Relaxed point defects in GaSb3O6 (P-1)

Each is one defect in a periodic cell, named by the atoms that it adds and removes. Nearby atoms may have rearranged, and its site needn't be the most stable one. Unless it was free, the lattice is the bulk crystal's, which may come from another functional.

Sn in place of one Sb atom (Ga8O48Sb23Sn, charge -1), loosely relaxed in r2SCAN:
80
Lattice="11.0066 -0.973 -0.3241 1.2027 -11.3726 0.2828 -5.1489 0.7375 -10.7277" pbc="T T T"
O 2.256 -8.532 -10.638
O -3.275 -8.017 -10.51
O 4.816 -0.22 -10.278
O -0.685 0.288 -10.1
O 4.35 -4.997 -10.028
Sb 3.528 -7.126 -9.809
O -1.189 -4.469 -9.84
Ga 2.056 -10.072 -9.644
Sb -2.085 -6.571 -9.581
Ga -3.474 -9.555 -9.495
Sb 3.538 -1.333 -9.268
Sb 5.927 -4.132 -9.079
Sb -1.991 -0.78 -9.055
O 7.385 -6.746 -9.037
Sb 0.385 -3.617 -8.891
O 3.511 -10.907 -8.798
O 2.017 -6.392 -8.783
O -2.016 -10.41 -8.651
O 5.134 -2.424 -8.315
O 7.531 -9.577 -8.11
O -0.34 -1.904 -8.149
O 2.122 -9.076 -7.903
O 5.238 -5.095 -7.448
O 3.729 -0.61 -7.407
Sn 6.636 -7.756 -7.317
O -0.287 -4.618 -7.268
O -1.741 -0.06 -7.232
Sb 1.342 -7.381 -7.15
Sb 3.719 -10.187 -6.937
Sb -1.923 -9.557 -6.807
Ga 5.195 -1.43 -6.57
O 8.418 -6.94 -6.351
Sb 3.728 -4.372 -6.422
Ga -0.323 -0.942 -6.394
O 2.91 -6.498 -6.208
Sb -1.815 -3.933 -6.229
O 7.927 -11.791 -6.122
O 2.421 -11.293 -5.932
O 4.993 -2.972 -5.575
O 7.719 -9.221 -5.365
O -0.506 -2.486 -5.403
O 2.066 -8.631 -5.199
O 4.642 -0.325 -4.823
Sb 8.857 -7.724 -4.566
O 4.126 -5.086 -4.568
O -0.854 0.163 -4.633
Ga 7.406 -10.718 -4.362
Sb 3.332 -7.225 -4.364
O -1.392 -4.553 -4.345
Ga 1.882 -10.187 -4.222
Sb 8.892 -1.958 -3.98
Sb 3.365 -1.432 -3.809
Sb 5.719 -4.236 -3.641
O 8.821 -11.582 -3.497
O 7.315 -7.064 -3.519
Sb 0.24 -3.735 -3.505
O 3.335 -11.016 -3.355
O 1.831 -6.5 -3.326
O 4.971 -2.532 -2.867
O -0.492 -2.041 -2.697
O 7.422 -9.744 -2.604
O 1.934 -9.193 -2.47
O 9.065 -1.236 -2.115
O 5.071 -5.243 -2.015
O 3.572 -0.704 -1.957
Sb 6.69 -8.018 -1.867
O -0.359 -4.736 -1.835
Sb 9.036 -10.823 -1.659
Sb 1.178 -7.489 -1.682
Sb 3.519 -10.275 -1.499
Ga 10.528 -2.045 -1.264
Sb 9.107 -5.017 -1.157
Ga 5.007 -1.555 -1.092
Sb 3.57 -4.509 -0.968
O 8.287 -7.162 -0.948
O 2.768 -6.632 -0.765
O 7.759 -11.924 -0.641
O 2.241 -11.398 -0.509
O 10.332 -3.596 -0.293
O 4.866 -3.123 -0.145

Sn in place of one Sb atom (Ga8O48Sb23Sn, charge +1), loosely relaxed in r2SCAN:
80
Lattice="11.0066 -0.973 -0.3241 1.2027 -11.3726 0.2828 -5.1489 0.7375 -10.7277" pbc="T T T"
O -3.469 -7.838 -10.408
O 4.934 -0.297 -10.177
O 4.466 -5.045 -10.015
O 0.511 -10.909 -9.866
Sb 3.63 -7.138 -9.833
O -1.4 -4.334 -9.844
Ga 2.132 -10.049 -9.686
Sb -2.11 -6.463 -9.67
Ga -3.538 -9.423 -9.511
Sb 3.509 -1.321 -9.27
Sb -2.014 -0.523 -9.103
Sb 5.955 -4.107 -8.991
Sb 0.215 -3.406 -9.008
O 7.414 -6.717 -8.869
O 2.073 -6.418 -8.864
O 3.579 -10.871 -8.813
O -1.924 -10.001 -8.729
O 5.015 -2.492 -8.258
O -0.542 -1.722 -8.134
O 7.372 -9.498 -7.942
O 2.165 -9.073 -7.946
O 5.247 -5.143 -7.378
O -0.279 -4.457 -7.359
O 3.627 -0.651 -7.375
Sb 6.809 -7.655 -7.258
Sb 1.33 -7.396 -7.26
O -0.504 -11.028 -6.969
Sb 3.715 -10.175 -6.927
Sn -2.147 -9.736 -6.757
Sb 3.638 -4.451 -6.454
Ga 5.043 -1.509 -6.513
O 8.574 -7.192 -6.395
Ga -0.417 -0.769 -6.379
O 6.696 -0.747 -6.366
O 2.85 -6.544 -6.242
Sb -1.721 -3.832 -6.199
O 2.366 -11.202 -5.922
O 4.792 -3.007 -5.49
O -0.553 -2.363 -5.454
O 8.618 -9.725 -5.351
O 1.837 -8.555 -5.191
O 5.852 -11.602 -4.574
Sb 9.256 -7.773 -4.594
O 3.98 -5.122 -4.561
O -0.917 0.135 -4.558
O -1.139 -4.648 -4.439
Ga 7.601 -10.992 -4.318
Sb 3.154 -7.2 -4.334
Ga 1.754 -10.1 -4.191
Sb 9.049 -2.232 -3.892
Sb 3.275 -1.231 -3.827
O 7.587 -7.358 -3.681
Sb 5.519 -4.15 -3.625
O 7.534 -0.683 -3.615
O 3.318 -10.783 -3.391
Sb 0.485 -3.877 -3.441
O 1.646 -6.398 -3.33
O 4.783 -2.438 -2.844
O 7.656 -9.9 -2.684
O -0.223 -2.134 -2.668
O 1.798 -9.091 -2.439
O 4.853 -5.073 -1.954
O 9.157 -1.502 -2.007
O 3.581 -0.443 -2.009
Sb 6.917 -8.176 -1.948
O -0.222 -4.856 -1.847
Sb 0.975 -7.407 -1.686
Sb 9.152 -11.094 -1.637
Sb 3.485 -10.087 -1.521
Sb 9.273 -5.058 -1.139
Ga 4.914 -1.437 -1.134
O 8.446 -7.19 -0.999
Sb 3.314 -4.373 -0.976
Ga -0.289 -1.151 -0.872
O 6.577 -0.658 -0.858
O 2.546 -6.497 -0.764
O 2.252 -11.251 -0.498
O 10.575 -3.701 -0.263
O 4.49 -2.905 -0.083
O 7.558 -9.294 -0.011

Sn in place of one Sb atom (Ga8O48Sb23Sn, atomic moments summing to 0.7 μB), loosely relaxed in r2SCAN:
80
Lattice="11.0066 -0.973 -0.3241 1.2027 -11.3726 0.2828 -5.1489 0.7375 -10.7277" pbc="T T T"
O 2.354 -8.547 -10.675
O -3.386 -7.931 -10.467
O 4.863 -0.253 -10.237
O 4.43 -5.027 -10.004
O 0.503 -10.997 -9.844
Sb 3.589 -7.138 -9.789
O -1.334 -4.392 -9.837
Ga 2.092 -10.071 -9.662
Sb -2.111 -6.522 -9.647
Ga -3.493 -9.499 -9.503
Sb 3.548 -1.341 -9.252
Sb -2.025 -0.636 -9.065
Sb 5.961 -4.126 -9.013
Sb 0.302 -3.526 -8.978
O 7.39 -6.758 -8.903
O 3.525 -10.927 -8.794
O 2.043 -6.409 -8.821
O -1.998 -10.255 -8.681
O 5.115 -2.453 -8.272
O 7.491 -9.464 -8.069
O -0.418 -1.845 -8.145
O 2.158 -9.076 -7.926
O 5.247 -5.127 -7.396
O 3.726 -0.614 -7.391
Sb 6.822 -7.746 -7.272
O -0.265 -4.558 -7.327
O -1.67 0.13 -7.255
Sb 1.329 -7.399 -7.202
Sb 3.736 -10.185 -6.943
Sn -1.945 -9.582 -6.724
Ga 5.17 -1.453 -6.526
O 8.508 -7.05 -6.382
Sb 3.681 -4.391 -6.446
Ga -0.326 -0.871 -6.404
O 6.742 -0.54 -6.336
O 2.859 -6.498 -6.221
Sb -1.727 -3.863 -6.226
O 2.431 -11.248 -5.922
O 4.906 -2.984 -5.531
O 7.961 -9.355 -5.386
O -0.489 -2.437 -5.429
O 1.947 -8.578 -5.208
Sb 9.043 -7.759 -4.562
O 4.017 -5.076 -4.564
O -0.855 0.137 -4.603
O 5.831 -11.648 -4.539
O -1.238 -4.632 -4.412
Ga 7.487 -10.829 -4.336
Sb 3.217 -7.182 -4.341
Ga 1.826 -10.128 -4.219
Sb 8.964 -2.085 -3.951
Sb 3.297 -1.321 -3.814
O 7.478 -7.164 -3.555
Sb 5.589 -4.184 -3.625
Sb 0.369 -3.816 -3.467
O 8.824 -11.761 -3.433
O 3.336 -10.871 -3.378
O 1.694 -6.433 -3.336
O 4.856 -2.474 -2.853
O -0.379 -2.108 -2.683
O 7.558 -9.798 -2.627
O 1.866 -9.116 -2.469
O 9.091 -1.389 -2.062
O 4.899 -5.164 -1.995
O 3.557 -0.564 -1.977
Sb 6.827 -8.087 -1.873
O -0.279 -4.815 -1.84
Sb 1.032 -7.441 -1.699
Sb 9.11 -10.955 -1.632
Sb 3.495 -10.167 -1.511
Ga 10.616 -2.095 -1.236
Sb 9.21 -5.048 -1.133
Ga 4.943 -1.49 -1.107
Sb 3.408 -4.416 -0.965
O 8.403 -7.186 -0.948
O 6.559 -0.6 -0.9
O 2.583 -6.533 -0.752
O 2.228 -11.313 -0.526
O 10.481 -3.657 -0.274
O 4.689 -3.03 -0.126
